Ra4TeSeF4 (Cmmm)

Ra4TeSeF4 was modelled from Ra2TeF2 (I4/mmm; itself a constructed crystal) by replacing 50% of the Te by Se in an ordered pattern.

We optimised the atoms and lattice with plane-wave HSE06 in our DFT code, keeping the symmetry. For comparison we relaxed it with r2SCAN (our DFT code) and the machine-learned potential PET-MAD-S 1.6.

Computing times, on virtual CPUs of a shared AMD EPYC server
Method | k-points | One run
HSE06 (our DFT code) | 5×5×5 | 61 s on 8 CPUs
r2SCAN (our DFT code) | 5×5×5 | 80 s on 1 CPU
r2SCAN+rVV10 (our DFT code) | 5×5×5 | 52 s on 1 CPU
sX-LDA (VASP) | 3×3×3 | not given
PET-MAD-S 1.6 | n/a | under 1 s on 1 CPU
One run is the wall time to compute the 10-atom cell from scratch, at fixed geometry with those k-points, plus any analysis of its bands, orbitals and charges, which differs between methods. Semilocal runs correct the energies, forces and stresses of sX-LDA (VASP) for a coarse k-mesh, and a single run's time leaves them out.

Spin-orbit coupling is left out of the properties listed below, though the crystal holds Ra and Te.

The crystal is orthorhombic (Cmmm). Its primitive cell in POSCAR format:
Ra4TeSeF4
1.0
4.4087 4.4087 0
4.4098 -4.4098 0
-2.2043 -2.2043 -7.2036
F Se Te Ra
4 1 1 4
Direct
0 0.7504 0.5
0.5 0.2496 0.5
0.5 0.7504 0.5
0 0.2496 0.5
0 0 0
0.5 0.5 0
0.139 0.5 0.2779
0.6388 0 0.2776
0.3612 0 0.7224
0.861 0.5 0.7221

Ra has 4 F at 2.72 to 2.73, 2 Se at 3.70 to 3.71 and 2 Te at 3.70 Å.

Property | HSE06 | r2SCAN | PET-MAD-S 1.6
Band gap (eV) | 3.41 | 3.11 | n/a
Formation energy (eV/atom) | −3.126 | −3.280 | −3.211
Volume per atom (Å³) | 28.01 | 28.05 | 29.32
Bulk modulus (GPa) | n/a | n/a | 29
Shear modulus (GPa) | n/a | n/a | 6

In HSE06 the gap is direct in this ordered cell.

At 0 K, HSE06 finds no imaginary vibration at the zone centre. Its HSE06 energy of mixing from Ra2TeF2 and Ra2SeF2 in the I4/mmm structure is +9 meV/atom.